Relaxed point defects in Mg2SnSiP4 (I-4)

Each is one defect in a periodic cell, named by the atoms that it adds and removes. Nearby atoms may have rearranged, and its site needn't be the most stable one. Unless it was free, the lattice is the bulk crystal's, which may come from another functional.

One interstitial P atom (Mg12P25Si6Sn6, charge +2, atomic moments summing to 0.5 μB), loosely relaxed in r2SCAN:
49
Lattice="2.9003 -8.7009 -5.4427 2.9003 8.7009 -5.4427 8.7009 -2.9003 5.4427" pbc="T T T"
Mg 5.846 -2.913 -8.197
Si 8.646 0.038 -8.145
P 4.333 -1.361 -6.905
P 9.976 -1.248 -6.853
P 7.342 1.398 -6.922
P 4.213 4.519 -6.931
P 7.363 -4.419 -6.819
Sn 5.723 0.17 -5.491
Sn 5.768 -5.768 -5.412
Mg 14.455 -2.873 -5.444
Mg 8.729 -2.84 -5.364
Sn 5.735 5.835 -5.431
P 10.374 1.735 -4.129
P 4.464 -4.158 -4.002
P 10.306 -4.241 -3.985
P 12.894 -1.535 -3.985
P 4.392 1.638 -3.964
P 7.078 4.281 -3.983
P 4.449 7.422 -3.988
P 7.065 -7.3 -3.906
P 6.993 -1.358 -3.835
Mg 9.553 -0.262 -3.042
Mg 2.876 -5.743 -2.766
Si 5.677 3.025 -2.787
Mg 8.694 -5.755 -2.694
Si 11.702 -2.987 -2.732
Si 5.714 -2.903 -2.656
Mg 2.853 0.064 -2.676
Mg 8.635 5.83 -2.66
P 7.346 -0.352 -1.878
P 10.32 -7.31 -1.488
P 7.116 -4.153 -1.455
P 10.243 4.222 -1.493
P 10.454 -1.765 -1.356
P 4.407 -1.552 -1.431
P 1.303 1.629 -1.415
P 6.895 1.709 -1.404
Sn 8.768 -8.635 -0.084
Mg 5.742 -5.723 -0.024
Mg 11.589 -5.714 0.011
Mg 11.605 0.048 -0.04
Sn 8.762 2.891 0.014
Sn 8.653 -2.853 0.051
Mg 5.659 -0.048 0.189
P 10.038 1.304 1.444
P 10.03 -4.391 1.474
P 7.361 -1.301 1.549
Si 8.74 -5.73 2.706
Si 8.714 0.032 2.741

One interstitial P atom (Mg12P25Si6Sn6, charge -2, atomic moments summing to 0.5 μB), loosely relaxed in r2SCAN:
49
Lattice="2.9003 -8.7009 -5.4427 2.9003 8.7009 -5.4427 8.7009 -2.9003 5.4427" pbc="T T T"
Mg 5.758 -3.017 -8.143
Mg 5.814 2.907 -8.011
Si 8.651 -0.317 -7.9
P 4.28 -1.355 -6.856
P 4.198 4.557 -6.877
P 7.37 1.184 -6.822
P 10.01 -1.582 -6.629
P 7.58 -5.712 -5.52
Sn 5.801 -0.042 -5.36
Mg 2.936 2.911 -5.446
Mg 8.654 -3.165 -5.195
Sn 5.312 -6.254 -4.781
P 7.321 4.255 -4.273
P 4.566 1.637 -4.002
P 10.377 1.59 -4.047
P 10.461 -4.29 -3.899
P 7.12 -1.606 -3.938
P 13.023 -1.548 -3.94
P 4.435 7.263 -3.922
P 4.332 -4.088 -3.788
P 7.101 -7.724 -3.515
Mg 8.615 -5.773 -2.953
Si 6.058 2.987 -2.944
Mg 8.829 -0.03 -2.829
Si 11.722 -2.908 -2.703
Mg 2.918 0.123 -2.735
Si 5.739 -2.797 -2.64
P 4.796 4.354 -1.746
P 7.176 -4.152 -1.556
P 1.276 1.634 -1.57
P 7.325 1.634 -1.648
P 10.239 -7.359 -1.545
P 10.351 -1.592 -1.484
P 10.328 4.311 -1.529
P 4.473 -1.4 -1.402
Mg 5.966 -5.876 -0.196
Mg 5.67 0.448 -0.081
Sn 8.8 2.937 -0.082
Sn 8.766 -8.744 -0.034
Mg 11.561 -5.827 -0.02
Sn 2.925 -2.824 -0.031
Sn 8.677 -2.827 -0.026
Mg 0.097 0.042 -0.004
P 7.271 -1.182 1.29
P 10.05 -4.393 1.413
P 10.019 1.302 1.4
Mg 5.794 -2.829 2.637
Si 8.641 0.006 2.644
Si 8.744 -5.735 2.678

One interstitial Si atom (Mg12P24Si7Sn6, charge +4), relaxed in r2SCAN:
49
Lattice="2.9003 -8.7009 -5.4427 2.9003 8.7009 -5.4427 8.7009 -2.9003 5.4427" pbc="T T T"
Mg 5.993 -2.887 -8.186
Si 8.675 -0.035 -8.177
Mg 5.769 2.933 -8.12
P 4.132 -1.325 -6.984
P 10.057 -1.323 -6.92
P 7.303 1.25 -6.943
P 4.182 4.517 -6.909
Mg 8.667 -2.949 -5.514
Mg 2.977 2.896 -5.478
Mg 8.605 2.9 -5.489
Sn 5.775 -5.854 -5.448
Mg 14.476 -2.882 -5.431
Sn 5.908 -0.018 -5.328
Sn 11.439 0.026 -5.349
Mg 2.905 -2.919 -5.188
P 7.081 -7.445 -4.02
P 4.517 -4.29 -3.961
P 7.155 -1.673 -3.98
P 12.922 -1.491 -4.016
P 4.438 1.514 -3.993
P 10.211 1.654 -3.989
P 7.071 4.224 -4.017
P 4.488 7.392 -4.043
P 10.423 -4.34 -3.92
Mg 8.495 -5.847 -2.757
Mg 8.68 -0.01 -2.771
Si 5.773 2.886 -2.794
Si 5.799 -2.943 -2.706
Si 11.593 -2.719 -2.723
Mg 2.896 -0.047 -2.696
Si 11.589 -5.793 -2.634
P 10.34 -7.359 -1.539
P 4.477 -1.62 -1.491
P 1.319 1.545 -1.477
P 7.047 1.527 -1.542
P 4.465 4.137 -1.464
P 10.296 4.298 -1.543
P 7.112 -4.241 -1.444
P 10.22 -1.532 -1.442
Sn 8.687 2.903 -0.34
Sn 2.892 -2.897 -0.038
Sn 8.682 -2.928 -0.021
Mg 5.759 -0.035 -0.03
P 7.36 -1.341 1.387
P 9.988 -4.445 1.463
P 9.865 1.463 1.518
Mg 5.769 -2.896 2.622
Si 8.692 -5.78 2.697
Si 8.679 -0.145 2.696

One interstitial Sn atom (Mg12P24Si6Sn7, charge +4), relaxed in r2SCAN:
49
Lattice="2.9003 -8.7009 -5.4427 2.9003 8.7009 -5.4427 8.7009 -2.9003 5.4427" pbc="T T T"
Mg 5.738 -2.877 -8.101
Mg 5.749 2.852 -8.058
Si 8.629 -0.055 -8.012
P 7.318 -4.515 -6.854
P 4.133 -1.281 -6.871
P 10.014 -1.304 -6.798
P 7.359 1.327 -6.794
P 4.237 4.475 -6.813
Sn 5.676 -5.75 -5.454
Mg 8.668 -2.939 -5.43
Sn 5.692 0.037 -5.427
Mg 8.634 2.98 -5.39
Mg 14.407 -2.916 -5.312
Sn 5.721 5.737 -5.241
P 10.416 1.77 -4.091
P 10.216 -4.233 -3.962
P 7.03 -1.583 -3.991
P 4.386 -4.254 -3.901
P 12.854 -1.551 -3.887
P 4.392 1.558 -3.942
P 4.443 7.392 -3.888
P 6.973 -7.255 -3.803
P 7.085 4.174 -3.827
Mg 8.874 0.156 -3.169
Si 5.723 -2.94 -2.725
Si 11.507 -2.888 -2.706
Si 5.686 2.849 -2.673
Mg 8.694 -5.707 -2.605
Mg 2.856 0.1 -2.58
Si 11.608 2.906 -2.574
Mg 8.623 5.751 -2.571
Mg 7.437 -1.3 -1.453
P 10.235 -7.341 -1.432
P 7.091 -4.133 -1.363
P 10.12 -1.552 -1.445
P 7.098 1.473 -1.399
P 1.186 1.577 -1.372
P 10.231 4.192 -1.373
P 4.406 -1.587 -1.336
Sn 8.74 -8.686 0.035
Mg 11.577 -5.787 0.038
Mg 11.536 0 0.022
Sn 8.697 2.886 0.112
Sn 8.833 -3.044 0.199
Sn 5.623 0.1 0.248
P 7.338 -1.339 1.547
P 10.012 1.313 1.518
P 10.116 -4.509 1.674
Si 8.679 0.08 2.796

One interstitial Sn atom (Mg12P24Si6Sn7, charge +2), loosely relaxed in r2SCAN:
49
Lattice="2.9003 -8.7009 -5.4427 2.9003 8.7009 -5.4427 8.7009 -2.9003 5.4427" pbc="T T T"
Mg 5.808 -2.893 -8.129
Si 8.601 0.136 -8.035
P 4.147 4.329 -7.009
P 7.394 -4.471 -6.886
P 4.24 -1.29 -6.908
P 9.965 -1.217 -6.756
P 7.288 1.422 -6.826
Sn 5.631 5.682 -5.601
Sn 5.797 -5.781 -5.479
Mg 2.919 -2.874 -5.457
Mg 2.977 -8.653 -5.354
Mg 8.663 -2.916 -5.381
Sn 5.761 0.018 -5.408
P 7.124 -7.356 -3.972
P 4.495 -4.218 -4.012
P 10.306 -4.212 -3.995
P 12.9 -1.584 -4.003
P 7.109 -1.535 -3.976
P 10.269 1.607 -4.013
P 7.119 4.333 -3.96
P 4.498 1.61 -3.942
P 4.521 7.386 -3.929
Mg 2.914 -5.813 -2.818
Si 5.815 -2.897 -2.757
Mg 8.772 -0.023 -2.778
Mg 8.733 -5.774 -2.721
Si 11.6 -2.888 -2.707
Mg 2.881 0.033 -2.74
Si 5.814 2.963 -2.725
Mg 8.838 5.584 -2.275
P 7.325 1.738 -1.604
P 10.282 -7.359 -1.462
P 7.118 -4.22 -1.492
P 4.461 -1.584 -1.505
P 10.26 -1.596 -1.443
P 1.323 1.576 -1.444
P 10.492 4.112 -1.275
Mg 6.019 0.212 -0.287
Sn 8.753 -8.628 0.044
Mg 5.797 -5.723 0.028
Sn 8.694 -2.952 -0.015
Mg 11.565 -0.047 0.045
Sn 8.771 2.901 0.081
Sn 4.648 -1.444 1.415
P 10.029 -4.48 1.463
P 7.396 -1.339 1.482
P 10.032 1.299 1.511
Si 8.719 -5.832 2.688
Si 8.706 0.015 2.77

One interstitial Sn atom (Mg12P24Si6Sn7, charge +3, atomic moments summing to 0.5 μB), relaxed in r2SCAN:
49
Lattice="2.9003 -8.7009 -5.4427 2.9003 8.7009 -5.4427 8.7009 -2.9003 5.4427" pbc="T T T"
Mg 5.755 -2.878 -8.121
Si 8.59 -0.009 -8.012
Mg 5.749 2.859 -8.046
P 4.156 -1.273 -6.887
P 10.011 -1.296 -6.859
P 7.306 -4.506 -6.833
P 4.237 4.456 -6.763
P 7.324 1.321 -6.744
Sn 5.608 -5.715 -5.454
Mg 8.668 -2.903 -5.435
Sn 5.678 0.024 -5.371
Mg 8.652 2.971 -5.374
Mg 14.415 -2.916 -5.347
Sn 5.757 5.758 -5.25
P 10.415 1.726 -4.069
P 10.235 -4.219 -3.986
P 4.336 -4.215 -3.907
P 7.041 -1.581 -3.944
P 12.873 -1.546 -3.916
P 4.37 1.557 -3.904
P 4.442 7.405 -3.907
P 7.082 4.173 -3.822
P 6.818 -7.111 -3.741
Mg 8.843 0.171 -3.057
Si 5.712 -2.945 -2.714
Si 11.526 -2.876 -2.721
Si 5.687 2.853 -2.652
Mg 8.664 -5.674 -2.635
Mg 2.872 0.052 -2.552
Si 11.651 2.872 -2.587
Mg 8.668 5.777 -2.645
P 10.206 -7.369 -1.511
P 10.131 -1.581 -1.446
P 7.092 1.485 -1.404
P 1.186 1.579 -1.409
P 10.258 4.194 -1.422
P 7.095 -4.129 -1.344
P 4.459 -1.572 -1.309
Mg 7.376 -1.323 -1.314
Mg 11.581 -5.829 -0.061
Sn 8.731 -8.695 0.004
Mg 11.523 -0.026 0.037
Sn 8.702 2.896 0.066
Sn 8.923 -3.114 0.223
Sn 5.591 0.185 0.383
P 7.412 -1.4 1.429
P 10.004 1.327 1.502
P 10.222 -4.615 1.668
Si 8.662 0.038 2.727

One interstitial Sn atom (Mg12P24Si6Sn7, charge +1, atomic moments summing to 0.5 μB), loosely relaxed in r2SCAN:
49
Lattice="2.9003 -8.7009 -5.4427 2.9003 8.7009 -5.4427 8.7009 -2.9003 5.4427" pbc="T T T"
P 7.472 -1.181 -9.196
Mg 5.877 -2.872 -8.101
Si 8.558 0.303 -7.874
P 4.082 4.136 -7.244
P 7.422 -4.479 -6.857
P 4.273 -1.27 -6.909
P 9.922 -1.156 -6.725
P 7.245 1.597 -6.701
Sn 5.463 5.534 -5.741
Mg 2.95 -2.864 -5.466
Sn 5.836 -5.785 -5.445
Mg 8.688 -2.901 -5.374
Sn 5.757 0.065 -5.386
P 12.93 -1.664 -4.097
P 10.248 1.599 -4.089
P 4.523 -4.201 -4.025
P 10.324 -4.225 -3.998
P 7.113 -1.52 -3.99
P 7.11 -7.325 -3.894
P 4.47 1.617 -3.909
P 7.082 4.352 -3.918
Mg 2.957 -5.878 -2.951
Mg 8.762 -0.003 -2.78
Mg 8.761 -5.769 -2.698
Si 5.82 -2.87 -2.747
Si 11.628 -2.894 -2.732
Mg 2.895 -0.011 -2.722
Si 5.829 2.937 -2.687
Mg 8.938 5.704 -2.416
P 10.339 -7.366 -1.474
P 7.154 -4.183 -1.496
P 4.429 -1.635 -1.491
P 10.28 -1.596 -1.475
P 7.244 1.639 -1.512
P 1.372 1.572 -1.429
P 10.472 4.089 -1.342
Mg 5.941 0.101 -0.118
Sn 8.787 -8.639 0.014
Sn 8.722 -2.913 -0.007
Mg 0.151 -0.045 0.042
Mg 11.579 -0.048 0.015
Mg 5.81 -5.591 0.071
Sn 8.766 2.879 0.054
P 10.034 -4.498 1.444
Sn 4.271 -1.527 1.441
P 7.433 -1.322 1.499
P 10.093 1.335 1.508
Si 8.703 -5.879 2.629
Si 8.778 0.005 2.75

P in place of one Mg atom (Mg11P25Si6Sn6, charge +1), loosely relaxed in r2SCAN:
48
Lattice="2.9003 -8.7009 -5.4427 2.9003 8.7009 -5.4427 8.7009 -2.9003 5.4427" pbc="T T T"
Mg 5.817 -2.91 -8.112
P 5.739 2.965 -7.929
P 7.422 1.226 -7.086
P 4.156 4.516 -7.095
P 7.341 -4.518 -6.816
P 10.144 -1.38 -6.815
P 4.247 -1.313 -6.838
Sn 5.849 0.027 -5.467
Mg 2.919 2.928 -5.474
Mg 8.626 2.861 -5.533
Sn 5.757 5.739 -5.487
Mg 2.989 -8.665 -5.36
Sn 5.753 -5.93 -5.4
Mg 8.713 -2.917 -5.411
P 7.178 -7.417 -3.976
P 10.419 -4.108 -3.982
P 7.014 -1.679 -4.002
P 4.492 1.58 -4.014
P 10.215 1.6 -4.026
P 7.085 4.198 -4.008
P 4.533 7.307 -3.964
P 4.262 -4.428 -3.869
P 13.139 -1.344 -3.824
Mg 8.75 -5.74 -2.78
Mg 2.892 -0.019 -2.798
Mg 8.647 -0.031 -2.766
Si 5.939 -8.828 -2.717
Si 5.701 -2.964 -2.668
Si 5.773 2.9 -2.706
Si 11.69 -2.833 -2.62
P 10.306 -7.359 -1.528
P 7.11 -4.241 -1.491
P 4.416 -1.606 -1.467
P 10.271 -1.538 -1.482
P 1.321 1.541 -1.511
P 7.14 1.602 -1.471
P 10.274 4.294 -1.413
Sn 8.677 -2.872 -0.058
Mg 5.81 -0.007 -0.058
Sn 8.768 -8.599 0.02
Mg 11.547 -5.822 0.017
Sn 8.723 2.917 -0.002
P 9.965 -4.451 1.393
P 7.386 -1.31 1.411
P 10.054 1.347 1.451
Si 8.592 -5.696 2.653
Mg 5.815 -2.914 2.674
Si 8.724 -0.005 2.678

Mg in place of one P atom (Mg13P23Si6Sn6, charge +1), loosely relaxed in r2SCAN:
48
Lattice="2.9003 -8.7009 -5.4427 2.9003 8.7009 -5.4427 8.7009 -2.9003 5.4427" pbc="T T T"
Mg 5.896 -2.992 -8.134
Si 8.678 0.046 -8.08
P 4.294 -1.398 -6.912
P 7.348 1.39 -6.869
P 4.241 4.608 -6.89
P 9.969 -1.27 -6.735
Mg 8.536 -3.026 -5.494
Sn 5.718 0.078 -5.488
Sn 5.758 -5.823 -5.38
Mg 2.886 -2.818 -5.351
Mg 14.359 -2.96 -5.335
P 4.295 1.618 -4.145
P 4.538 -4.114 -3.956
P 10.27 -4.147 -3.972
P 7.034 4.297 -4.008
P 7.115 -7.31 -3.869
P 12.874 -1.483 -3.885
P 7.133 -1.344 -3.879
P 10.166 1.584 -3.902
P 4.474 7.419 -3.903
Mg 9.674 -1.067 -3.718
Si 5.776 2.764 -2.906
Mg 2.913 -5.684 -2.686
Mg 8.69 -5.677 -2.673
Si 5.822 -2.771 -2.66
Mg 2.823 0.07 -2.727
Si 11.644 -2.952 -2.637
Mg 7.787 1.071 -2.593
Si 11.5 2.959 -2.624
Mg 8.62 5.762 -2.605
P 10.315 -7.287 -1.453
P 4.523 -1.385 -1.45
P 4.507 4.014 -1.462
P 7.103 -4.118 -1.419
P 10.314 -1.629 -1.391
P 1.243 1.532 -1.319
P 10.096 4.113 -1.315
Mg 11.511 0.17 -0.063
Sn 8.768 -8.574 -0.021
Mg 5.758 -5.694 0.012
Sn 2.917 -2.744 0.001
Sn 8.444 2.606 0.048
Sn 8.649 -2.842 0.068
Mg 5.841 0.106 0.158
P 9.913 -4.451 1.512
P 7.346 -1.304 1.573
P 10.018 1.336 1.592
Si 8.737 -0.013 2.809

Mg in place of one P atom (Mg13P23Si6Sn6, charge +3), loosely relaxed in r2SCAN:
48
Lattice="2.9003 -8.7009 -5.4427 2.9003 8.7009 -5.4427 8.7009 -2.9003 5.4427" pbc="T T T"
Mg 5.77 -2.862 -8.277
P 10.059 -1.232 -6.972
P 4.276 -1.346 -6.921
P 7.378 1.416 -6.928
P 4.294 4.489 -6.912
P 7.374 -4.366 -6.828
Sn 5.826 0.06 -5.564
Sn 5.767 -5.756 -5.422
Mg 2.925 -2.867 -5.43
Mg 8.786 -2.758 -5.397
P 10.326 -4.275 -4.115
P 4.559 -4.102 -3.975
P 12.922 -1.534 -4.002
P 10.335 1.652 -4.048
P 7.162 4.36 -4.026
P 4.491 7.456 -3.991
P 7.11 -7.226 -3.913
P 4.554 1.593 -3.889
P 7.146 -1.319 -3.835
Si 5.545 3.346 -2.99
Mg 9.238 -0.202 -2.867
Mg 2.938 -5.735 -2.809
Si 11.672 -2.983 -2.822
Si 5.788 -8.604 -2.718
Mg 8.791 -5.714 -2.707
Si 5.887 -2.846 -2.677
Mg 2.803 0.049 -2.665
Mg 8.788 5.714 -2.526
Mg 6.244 0.556 -2.094
P 10.328 -7.34 -1.47
P 7.18 -4.166 -1.441
P 10.439 -1.725 -1.386
P 4.574 -1.447 -1.446
P 1.311 1.603 -1.371
P 10.222 4.02 -1.367
Sn 8.468 2.553 -0.204
Sn 8.757 -8.648 -0.052
Mg 5.818 -5.746 -0.027
Sn 8.76 -2.928 0.045
Sn 2.855 -2.776 -0.04
Mg 11.599 0.047 -0.01
Mg 11.509 5.763 -0.013
Mg 5.42 -0.515 0.798
P 9.997 1.299 1.44
P 10.065 -4.48 1.507
P 7.5 -1.441 1.603
Si 8.727 -5.791 2.742
Si 8.753 0.016 2.766

Mg in place of one P atom (Mg13P23Si6Sn6, charge +5), relaxed in r2SCAN:
48
Lattice="2.9003 -8.7009 -5.4427 2.9003 8.7009 -5.4427 8.7009 -2.9003 5.4427" pbc="T T T"
Mg 5.943 -2.765 -8.158
P 10.092 -1.248 -7
P 7.396 1.349 -7.039
P 4.269 -1.35 -6.928
P 4.198 4.406 -6.911
Sn 5.914 -0.023 -5.575
Sn 5.607 -5.782 -5.474
Mg 8.781 -2.756 -5.535
Mg 14.465 -2.899 -5.437
Mg 2.925 -2.842 -5.404
Sn 11.577 0.025 -5.429
Mg 2.937 2.823 -5.443
P 7.13 4.269 -4.072
P 4.576 7.411 -4.096
P 7.16 -7.19 -4.013
P 10.275 -4.293 -4.002
P 4.465 -4.187 -3.978
P 7.156 -1.576 -4.032
P 12.856 -1.606 -4.015
P 4.559 1.414 -3.969
P 10.213 1.582 -3.987
Si 5.476 3.184 -3.211
Mg 8.94 -0.266 -2.885
Si 5.839 -8.682 -2.78
Mg 2.859 -5.811 -2.808
Si 5.846 -2.903 -2.774
Si 11.648 -2.895 -2.668
Mg 2.797 -0.036 -2.746
Si 11.612 2.811 -2.737
Mg 8.711 -5.756 -2.396
P 4.458 -1.577 -1.605
P 1.275 1.534 -1.494
P 10.234 4.142 -1.529
P 4.521 4.154 -1.459
P 10.307 -7.368 -1.359
P 7.077 -4.163 -1.407
P 10.295 -1.689 -1.376
Sn 2.887 -2.893 -0.168
Mg 5.769 -5.834 -0.065
Sn 8.664 -2.936 0.059
Mg 5.949 2.803 0.068
Mg 5.409 -0.463 0.349
Sn 9.195 3.038 0.351
P 9.969 -4.516 1.473
P 7.423 -1.279 1.456
P 10.179 1.219 1.616
Mg 5.823 -2.882 2.731
Si 8.656 0.021 2.803

Mg in place of one P atom (Mg13P23Si6Sn6, charge -1), loosely relaxed in r2SCAN:
48
Lattice="2.9003 -8.7009 -5.4427 2.9003 8.7009 -5.4427 8.7009 -2.9003 5.4427" pbc="T T T"
Mg 5.806 -2.843 -8.19
P 4.213 -1.322 -6.954
P 10.03 -1.301 -6.952
P 7.375 1.338 -6.957
P 4.243 4.528 -6.95
P 7.346 -4.451 -6.894
Sn 5.733 0.055 -5.493
Sn 5.758 -5.77 -5.416
Mg 2.92 -2.864 -5.417
Mg 8.67 -2.718 -5.354
P 4.363 1.625 -4.108
P 10.286 1.593 -4.077
P 7.224 -7.277 -3.996
P 10.249 -4.17 -4.047
P 12.875 -1.576 -3.981
P 7.043 4.226 -4.028
P 4.501 7.411 -4.02
P 4.506 -4.161 -3.939
P 7.092 -1.404 -3.933
Si 5.83 -8.666 -2.765
Mg 2.881 -5.786 -2.765
Si 11.528 -2.926 -2.761
Si 5.761 2.816 -2.809
Si 5.837 -2.812 -2.697
Mg 8.892 -0.031 -2.732
Mg 2.895 0.054 -2.726
Si 11.544 2.913 -2.725
Mg 8.799 -5.69 -2.584
Mg 8.665 5.65 -2.647
P 10.349 -7.402 -1.422
P 7.115 -4.146 -1.411
P 10.319 -1.622 -1.437
P 4.55 -1.457 -1.446
P 10.058 3.916 -1.369
P 1.289 1.487 -1.319
Sn 8.776 1.725 -0.513
Mg 6.324 2.983 -0.225
Sn 2.925 -2.845 -0.05
Mg 11.546 0.087 -0.063
Sn 8.708 -8.693 -0.038
Mg 5.757 -5.766 -0.02
Sn 8.734 -2.872 0.036
Mg 11.41 5.638 0.004
Mg 5.988 -0.005 0.086
P 10.009 -4.465 1.492
P 7.42 -1.398 1.59
P 10.083 1.262 1.599
Si 8.785 -0.052 2.806

Mg in place of one P atom (Mg13P23Si6Sn6, charge -3), loosely relaxed in r2SCAN:
48
Lattice="2.9003 -8.7009 -5.4427 2.9003 8.7009 -5.4427 8.7009 -2.9003 5.4427" pbc="T T T"
P 7.343 -1.167 -9.348
Mg 5.846 -2.983 -8.256
Mg 5.751 2.996 -8.099
Si 8.7 0.07 -8.038
P 4.275 -1.403 -6.951
P 4.251 4.638 -6.866
P 7.36 1.42 -6.808
P 9.988 -1.183 -6.666
Mg 8.573 -3.003 -5.542
Sn 5.746 -0.002 -5.478
Sn 5.833 -5.833 -5.417
Mg 14.397 -2.67 -5.269
Mg 8.653 2.929 -5.165
P 4.319 1.586 -4.177
P 4.503 -4.186 -3.982
P 10.272 -4.135 -4.021
P 7.168 -7.36 -3.905
P 7.14 -1.477 -3.911
P 12.716 -1.339 -3.897
P 7.009 4.332 -3.86
Mg 9.762 -0.937 -3.807
P 9.762 1.599 -3.276
Mg 2.848 -0.055 -2.81
Si 5.817 2.671 -2.814
Mg 8.796 -5.739 -2.689
Si 5.805 -2.87 -2.665
Si 11.617 -2.939 -2.687
Si 11.406 2.973 -2.503
Mg 8.652 5.835 -2.478
Mg 7.581 0.786 -2.202
P 10.519 -7.367 -1.626
P 4.509 -1.479 -1.464
P 4.487 4.058 -1.529
P 7.066 -4.265 -1.395
P 10.241 -1.688 -1.441
P 1.364 1.537 -1.437
P 10.284 4.352 -1.182
Mg 11.538 0.068 -0.225
Sn 8.488 2.732 -0.203
Sn 8.637 -8.03 -0.063
Mg 11.587 -5.793 -0.003
Sn 8.616 -2.911 0.045
Mg 5.904 0.052 0.049
Sn 2.911 -2.729 0.065
P 10.084 1.332 1.315
P 9.856 -4.599 1.457
P 7.373 -1.354 1.58
Si 8.886 -0.004 2.624

Mg in place of one P atom (Mg13P23Si6Sn6, charge +2, atomic moments summing to 0.5 μB), loosely relaxed in r2SCAN:
48
Lattice="2.9003 -8.7009 -5.4427 2.9003 8.7009 -5.4427 8.7009 -2.9003 5.4427" pbc="T T T"
Mg 5.844 -2.953 -8.183
Si 8.691 0.04 -8.087
P 4.292 -1.399 -6.9
P 7.353 1.393 -6.898
P 4.228 4.566 -6.875
P 9.973 -1.267 -6.733
Mg 8.537 -2.991 -5.473
Sn 5.762 0.061 -5.507
Sn 5.728 -5.826 -5.368
Mg 14.384 -2.939 -5.327
Mg 2.89 -2.823 -5.346
P 4.357 1.572 -4.074
P 10.269 -4.181 -3.994
P 4.54 -4.109 -3.951
P 7.075 4.281 -3.983
P 7.112 -7.301 -3.876
P 12.865 -1.49 -3.89
P 10.167 1.59 -3.902
P 4.495 7.406 -3.915
P 7.143 -1.311 -3.839
Mg 9.689 -1.036 -3.687
Si 5.676 2.922 -2.896
Mg 2.907 -5.685 -2.702
Mg 8.691 -5.686 -2.671
Si 11.65 -2.974 -2.654
Si 5.831 -2.782 -2.659
Mg 2.796 0.044 -2.698
Mg 7.802 1.124 -2.611
Si 11.517 2.944 -2.627
Mg 8.642 5.789 -2.585
P 4.492 -1.438 -1.454
P 10.31 -7.281 -1.446
P 7.113 -4.122 -1.423
P 10.328 -1.659 -1.379
P 4.44 4.087 -1.44
P 1.237 1.547 -1.335
P 10.148 4.148 -1.334
Sn 8.768 -8.576 -0.024
Mg 5.78 -5.71 -0.017
Sn 2.898 -2.783 -0.006
Mg 11.528 0.114 -0.038
Sn 8.508 2.675 -0.022
Sn 8.655 -2.86 0.072
Mg 5.752 -0.001 0.194
P 9.922 -4.464 1.515
P 9.988 1.321 1.546
P 7.351 -1.313 1.565
Si 8.709 -0.002 2.802

Mg in place of one P atom (Mg13P23Si6Sn6, charge +4, atomic moments summing to 0.4 μB), relaxed in r2SCAN:
48
Lattice="2.9003 -8.7009 -5.4427 2.9003 8.7009 -5.4427 8.7009 -2.9003 5.4427" pbc="T T T"
Mg 5.861 -2.761 -8.201
P 10.093 -1.263 -6.986
P 7.408 1.349 -7.026
P 7.41 -4.506 -6.893
P 4.251 -1.33 -6.911
P 4.201 4.418 -6.915
Sn 5.905 -0.015 -5.565
Sn 5.637 -5.788 -5.471
Mg 8.786 -2.757 -5.481
Mg 2.923 -2.86 -5.416
Mg 14.449 -2.926 -5.412
Sn 11.589 0.022 -5.431
Mg 2.916 2.848 -5.428
P 7.132 4.269 -4.063
P 4.576 7.41 -4.069
P 7.188 -7.206 -4.029
P 10.291 -4.276 -4.003
P 4.483 -4.187 -3.983
P 12.872 -1.588 -4.001
P 7.155 -1.543 -4.001
P 4.548 1.443 -3.969
P 10.229 1.585 -3.989
Si 5.477 3.199 -3.178
Si 5.86 -8.679 -2.776
Mg 2.873 -5.799 -2.795
Si 5.847 -2.894 -2.764
Mg 8.913 -0.202 -2.831
Si 11.631 -2.903 -2.7
Mg 2.797 -0.022 -2.737
Si 11.6 2.843 -2.729
Mg 8.74 5.778 -2.676
Mg 8.734 -5.727 -2.456
P 4.458 -1.573 -1.586
P 1.272 1.527 -1.455
P 10.258 4.137 -1.474
P 10.301 -7.372 -1.386
P 7.087 -4.162 -1.409
P 10.299 -1.667 -1.386
Mg 5.783 -5.827 -0.056
Sn 2.877 -2.885 -0.147
Mg 6.03 2.752 -0.041
Sn 8.687 -2.934 0.052
Sn 8.935 2.823 0.135
Mg 5.495 -0.445 0.325
P 9.988 -4.518 1.469
P 7.436 -1.33 1.501
P 10.145 1.246 1.602
Si 8.685 0.012 2.796

Mg in place of one P atom (Mg13P23Si6Sn6, charge -2, atomic moments summing to 0.3 μB), loosely relaxed in r2SCAN:
48
Lattice="2.9003 -8.7009 -5.4427 2.9003 8.7009 -5.4427 8.7009 -2.9003 5.4427" pbc="T T T"
P 7.337 -1.198 -9.371
Mg 5.846 -2.967 -8.223
Si 8.694 0.035 -8.058
P 4.288 -1.39 -6.928
P 7.362 1.411 -6.854
P 4.225 4.626 -6.893
P 9.972 -1.232 -6.685
Mg 8.582 -3.017 -5.49
Sn 5.757 0.031 -5.477
Sn 5.821 -5.831 -5.415
Mg 2.896 -2.9 -5.434
Mg 14.365 -2.704 -5.289
Mg 8.662 2.921 -5.223
P 4.319 1.604 -4.169
P 4.525 -4.182 -3.965
P 10.296 -4.142 -3.983
P 7.16 -7.357 -3.896
P 7.137 -1.431 -3.875
P 12.705 -1.341 -3.919
P 7.007 4.344 -3.945
Mg 9.756 -0.933 -3.774
P 9.771 1.598 -3.328
Mg 2.85 -0.034 -2.796
Si 5.784 2.755 -2.841
Mg 8.81 -5.757 -2.676
Mg 2.844 -5.705 -2.687
Si 11.634 -2.921 -2.666
Si 5.819 -2.862 -2.649
Si 11.382 2.976 -2.522
Mg 8.641 5.833 -2.528
Mg 7.573 0.907 -2.22
P 10.541 -7.385 -1.612
P 4.473 4.094 -1.503
P 7.084 -4.266 -1.406
P 10.258 -1.688 -1.421
P 4.499 -1.479 -1.447
P 1.357 1.524 -1.418
P 10.21 4.325 -1.201
Mg 11.539 0.069 -0.211
Sn 8.632 -8.098 -0.119
Sn 8.498 2.709 -0.107
Sn 8.635 -2.927 0.043
Sn 2.872 -2.751 0.028
Mg 5.892 0.016 0.095
P 10.125 1.333 1.352
P 9.871 -4.588 1.476
P 7.416 -1.354 1.572
Si 8.913 -0.007 2.637
